Relaxed structures from a DFT study of these cases:
- B in place of one Al atom in the top plane of the Al/Co-terminated CoAl(110) surface
- B in place of one Al atom 2.1 Å below the Al/Co-terminated CoAl(110) surface
- B in place of one Al atom 4.1 Å below the Al/Co-terminated CoAl(110) surface

They can include metastable forms, forms that only their symmetry keeps from distorting, and reference structures, such as a clean host or a free molecule. Many lattices were held, and may come from another functional. Learned potentials proposed many of the starting structures, and made any amorphous part.

A slab (35 Al, 1 B and 36 Co atoms), relaxed in rev-vdW-DF2 with the first 24 atoms held:
72
Lattice="8.509 0 0 -2.8363 8.0223 0 0 0 23.5" pbc="T T F"
Al 0 0 5.5
Co 6.145 0.669 5.5
Al 3.782 1.337 5.5
Co 1.418 2.006 5.5
Al -0.945 2.674 5.5
Co 5.2 3.343 5.5
Al 2.836 4.011 5.5
Co 0.473 4.68 5.5
Al -1.891 5.348 5.5
Co 4.255 6.017 5.5
Al 1.891 6.685 5.5
Co -0.473 7.354 5.5
Co 4.255 0 7.506
Al 1.891 0.669 7.506
Co -0.473 1.337 7.506
Al 5.673 2.006 7.506
Co 3.309 2.674 7.506
Al 0.945 3.343 7.506
Co -1.418 4.011 7.506
Al 4.727 4.68 7.506
Co 2.364 5.348 7.506
Al 0 6.017 7.506
Co -2.364 6.685 7.506
Al 3.782 7.354 7.506
Co 6.146 0.666 9.509
Al 3.781 1.336 9.504
Co 1.418 2.006 9.514
Al -0.945 2.675 9.504
Co 5.199 3.345 9.509
Al 2.834 4.015 9.506
Co 0.471 4.681 9.516
Al -1.892 5.352 9.506
Co 4.254 6.017 9.512
Al 1.891 6.681 9.506
Co -0.471 7.352 9.516
Al -2.834 8.018 9.506
Al 1.887 0.663 11.523
Co 8.038 1.33 11.504
Al 5.672 2.005 11.503
Co 3.307 2.681 11.504
Al 0.949 3.348 11.523
Co 7.087 4.019 11.505
Al 4.726 4.681 11.523
Co 2.364 5.35 11.525
Al 0 6.017 11.537
Co 6.144 6.683 11.525
Al 3.782 7.353 11.523
Co 1.422 8.015 11.505
Co 6.133 0.703 13.517
Al 3.767 1.332 13.464
Co 1.418 2.005 13.517
Al -0.932 2.679 13.464
Co 5.212 3.308 13.516
Co 0.475 4.676 13.528
Co 4.254 6.017 13.504
Co -0.475 7.357 13.528
Al 8.497 0.009 13.554
Al 2.847 4.002 13.554
Al 6.62 5.33 13.561
Al 1.888 6.703 13.56
B 5.674 2.007 15.124
Co 4.386 0.206 15.429
Co 7.834 1.408 15.422
Co 3.513 2.603 15.422
Co 6.959 3.804 15.429
Co 2.354 5.346 15.458
Co -2.354 6.687 15.458
Al 1.863 0.691 15.641
Al 0.973 3.32 15.641
Al 4.717 4.699 15.637
Al 0 6.017 15.646
Al 3.791 7.334 15.637

A slab (35 Al, 1 B and 36 Co atoms), relaxed in rev-vdW-DF2 with the first 24 atoms held:
72
Lattice="8.509 0 0 -2.8363 8.0223 0 0 0 23.5" pbc="T T F"
Al 0 0 5.5
Co 6.145 0.669 5.5
Al 3.782 1.337 5.5
Co 1.418 2.006 5.5
Al -0.945 2.674 5.5
Co 5.2 3.343 5.5
Al 2.836 4.011 5.5
Co 0.473 4.68 5.5
Al -1.891 5.348 5.5
Co 4.255 6.017 5.5
Al 1.891 6.685 5.5
Co -0.473 7.354 5.5
Co 4.255 0 7.506
Al 1.891 0.669 7.506
Co -0.473 1.337 7.506
Al 5.673 2.006 7.506
Co 3.309 2.674 7.506
Al 0.945 3.343 7.506
Co -1.418 4.011 7.506
Al 4.727 4.68 7.506
Co 2.364 5.348 7.506
Al 0 6.017 7.506
Co -2.364 6.685 7.506
Al 3.782 7.354 7.506
Al 0 0 9.506
Co 6.138 0.665 9.515
Al 3.776 1.352 9.519
Co 1.418 2.006 9.508
Al 7.558 2.669 9.499
Co 5.198 3.344 9.507
Al 2.836 4.011 9.513
Co 0.475 4.678 9.508
Al -1.885 5.353 9.499
Co 4.255 6.016 9.508
Al 1.897 6.67 9.519
Co -0.466 7.357 9.515
Co 4.254 0 11.491
Al 1.89 0.685 11.524
Co 8.026 1.336 11.505
Al 5.658 2.017 11.523
Al 0.926 3.335 11.493
Co -1.418 4.011 11.495
Al 4.747 4.688 11.492
Al 0.014 6.005 11.523
Co -2.354 6.686 11.506
Al 3.783 7.338 11.523
Co 3.281 2.747 11.591
Co 2.392 5.276 11.59
B 2.841 4.013 13.405
Al 0 0 13.511
Co 6.142 0.667 13.491
Al 3.788 1.312 13.488
Co 1.458 2.099 13.473
Al 7.543 2.685 13.515
Co 5.097 3.39 13.472
Co 0.575 4.632 13.473
Al -1.87 5.337 13.515
Co 4.215 5.924 13.472
Al 1.884 6.71 13.488
Co -0.47 7.355 13.491
Co 3.236 2.877 15.162
Co 2.436 5.145 15.162
Co 4.254 0 15.404
Co 8.001 1.312 15.423
Co 7.09 4.011 15.425
Co -2.329 6.71 15.423
Al 1.907 0.739 15.581
Al 5.617 2.044 15.584
Al 0.055 5.978 15.584
Al 3.765 7.282 15.581
Al 0.867 3.304 15.682
Al 4.805 4.718 15.681

A slab (35 Al, 1 B and 36 Co atoms), relaxed in rev-vdW-DF2 with the first 24 atoms held:
72
Lattice="8.509 0 0 -2.8363 8.0223 0 0 0 23.5" pbc="T T F"
Al 0 0 5.5
Co 6.145 0.669 5.5
Al 3.782 1.337 5.5
Co 1.418 2.006 5.5
Al -0.945 2.674 5.5
Co 5.2 3.343 5.5
Al 2.836 4.011 5.5
Co 0.473 4.68 5.5
Al -1.891 5.348 5.5
Co 4.255 6.017 5.5
Al 1.891 6.685 5.5
Co -0.473 7.354 5.5
Co 4.255 0 7.506
Al 1.891 0.669 7.506
Co -0.473 1.337 7.506
Al 5.673 2.006 7.506
Co 3.309 2.674 7.506
Al 0.945 3.343 7.506
Co -1.418 4.011 7.506
Al 4.727 4.68 7.506
Co 2.364 5.348 7.506
Al 0 6.017 7.506
Co -2.364 6.685 7.506
Al 3.782 7.354 7.506
Co 6.152 0.67 9.506
Al 3.779 1.32 9.501
Co 1.418 2.006 9.494
Al -0.942 2.691 9.501
Co 5.193 3.341 9.506
Al 2.821 4.02 9.5
Al 6.603 5.341 9.478
Co 4.254 6.017 9.501
Al 1.906 6.692 9.478
Al -2.821 8.013 9.5
Co 0.447 4.753 9.594
Co -0.447 7.28 9.594
Al 1.886 0.683 11.485
Co 8.035 1.337 11.482
Al 5.673 2.006 11.499
Co 3.31 2.674 11.482
Al 0.95 3.328 11.485
Co -1.362 4.108 11.477
Al 4.714 4.691 11.5
Co 2.258 5.388 11.478
B 0.002 6.018 11.519
Co -2.259 6.646 11.478
Al 3.795 7.343 11.5
Co 1.361 7.925 11.477
Co 0.438 4.781 13.312
Co -0.438 7.253 13.312
Co 6.159 0.674 13.464
Al 3.777 1.311 13.478
Co 1.418 2.006 13.456
Al -0.94 2.7 13.478
Co 5.187 3.338 13.464
Al 2.813 4.024 13.48
Al 6.589 5.334 13.505
Co 4.254 6.017 13.473
Al 1.92 6.699 13.505
Al -2.813 8.009 13.48
Co 4.257 0 15.399
Co -0.464 1.344 15.384
Co 3.3 2.668 15.384
Co 7.089 4.012 15.399
Co 2.362 5.353 15.398
Co -2.362 6.68 15.398
Al 1.897 0.646 15.564
Al 5.673 2.006 15.599
Al 0.94 3.364 15.564
Al 4.719 4.674 15.614
Al 0 6.017 15.567
Al 3.791 7.36 15.614
